Relaxed point defects in Pr3Ni4As4 (Immm)

Each is one defect in a periodic cell, named by the atoms that it adds and removes. Nearby atoms may have rearranged, and its site needn't be the most stable one. Unless it was free, the lattice is the bulk crystal's, which may come from another functional.

One Ni vacancy (As36Ni35Pr27), relaxed in r2SCAN:
98
Lattice="12.3 0 0 -6.15 -6.1977 11.9913 0 -24.7909 23.9826" pbc="T T T"
Ni 0 -2.094 2.342
Ni 4.102 -2.066 2.335
Ni 8.198 -2.066 2.335
Ni 2.049 -6.198 6.004
Ni 6.15 -6.198 6.002
Ni 10.251 -6.198 6.004
Ni 0 -4.163 6.008
Ni 4.087 -4.119 5.989
Ni 8.213 -4.119 5.989
As -2.052 -4.147 7.287
As 2.052 -4.147 7.287
As 6.15 -4.133 7.274
Pr 0 -6.198 8.352
Pr 4.106 -6.198 8.351
Pr 8.194 -6.198 8.351
Ni 2.054 -8.276 9.657
Ni 6.15 -8.264 9.661
Ni 10.246 -8.276 9.657
As 0 -8.289 10.634
As 4.101 -8.265 10.666
As 8.199 -8.265 10.666
Pr 2.048 -10.329 11.984
Pr 6.15 -10.323 12
Pr 10.252 -10.329 11.984
Pr -2.048 -6.198 11.989
Pr 2.048 -6.198 11.989
As 0 -12.395 13.313
As 4.099 -12.395 13.324
As 8.201 -12.395 13.324
As 0 -8.267 13.314
As -4.098 -8.239 13.349
As 4.098 -8.239 13.349
Ni -2.047 -12.395 14.322
Ni 2.047 -12.395 14.322
Ni 6.15 -12.395 14.322
Pr 0 -14.455 15.629
Pr 4.098 -14.458 15.642
Pr 8.202 -14.458 15.642
Pr -4.098 -10.333 15.642
Pr 0 -10.336 15.629
Pr 4.098 -10.333 15.642
As 2.032 -16.525 16.695
As 6.15 -16.485 16.723
As 10.268 -16.525 16.695
As -2.046 -12.395 16.709
As 2.046 -12.395 16.709
As 6.15 -12.395 16.702
Ni 0 -16.534 17.99
Ni 4.058 -16.488 17.995
Ni 8.242 -16.488 17.995
Ni -2.063 -14.475 17.98
Ni 2.063 -14.475 17.98
Ni 6.15 -14.43 17.999
As 4.046 -18.593 19.237
As 8.254 -18.593 19.237
As 0 -18.593 19.274
As 0 -14.46 19.265
As -4.098 -14.446 19.278
As 4.098 -14.446 19.278
Pr 6.15 -20.612 20.239
Pr 6.15 -16.574 20.239
Pr 2.046 -20.662 20.337
Pr 10.254 -20.662 20.337
Pr -2.046 -16.524 20.337
Pr 2.046 -16.524 20.337
Ni 0 -18.593 21.647
Ni 4.094 -18.593 21.634
Ni 8.206 -18.593 21.634
As 6.15 -22.7 22.625
As -2.049 -18.593 22.648
As 2.049 -18.593 22.648
As 6.15 -18.593 22.621
As 2.049 -22.723 22.657
As 10.251 -22.723 22.657
Pr 0 -24.791 23.998
Pr 0 -20.666 23.991
Pr 4.102 -20.66 23.975
Pr 8.198 -20.66 23.975
As -2.052 -22.75 25.34
As 2.052 -22.75 25.34
As 6.15 -22.722 25.305
Ni -4.102 -22.725 26.317
Ni 0 -22.697 26.325
Ni 4.102 -22.725 26.317
Pr 6.15 -24.791 27.613
Pr -2.004 -24.791 27.727
Pr 2.004 -24.791 27.727
As 0 -26.9 28.714
As 4.118 -26.859 28.686
As 8.182 -26.859 28.686
Ni -2.092 -26.897 29.987
Ni 2.092 -26.897 29.987
Ni 6.15 -26.85 29.981
Ni -4.135 -24.791 29.957
Ni 4.135 -24.791 29.957
Ni -2.054 -28.911 33.64
Ni 2.054 -28.911 33.64
Ni 6.15 -28.923 33.644
